Relaxed surfaces of Ti2CN (R-3m)

Miller indices refer to the conventional cell with roughly a = 3.0 Å, c = 14.9 Å. A slab's termination, or an adsorbate's site, needn't be the most stable one. Unless it was free, the lattice is the bulk crystal's, which may come from another functional.

A (10-14) slab with S added as an adsorbate (C8N8STi16), relaxed in r2SCAN with the first 16 atoms held:
33
Lattice="6.0451 0 0 0 6.0581 0 0 0 21.1318" pbc="T T F"
N 1.511 1.523 6.111
N 4.534 1.523 6.111
C 1.511 4.536 6.075
C 4.534 4.536 6.075
Ti 0 0.004 6.2
Ti 3.023 0.004 6.2
Ti 0 3.035 6.233
Ti 3.023 3.035 6.233
N 0 3.031 8.206
N 3.023 3.031 8.206
C 0 6.054 8.218
C 3.023 6.054 8.218
Ti 1.511 1.494 8.277
Ti 4.534 1.494 8.277
Ti 1.511 4.564 8.278
Ti 4.534 4.564 8.278
Ti 0 0.013 10.322
Ti 3.023 0.016 10.361
C 1.512 1.513 10.42
C 4.533 1.513 10.42
Ti 0 2.993 10.353
Ti 3.023 2.984 10.407
N 1.509 4.537 10.422
N 4.536 4.537 10.422
Ti 1.473 4.577 12.382
Ti 4.572 4.577 12.382
N 0 0.003 12.545
Ti 1.487 1.492 12.475
Ti 4.558 1.492 12.475
C 0 3.05 12.536
C 3.023 3.052 12.479
N 3.023 6.025 12.489
S 3.023 2.672 14.203
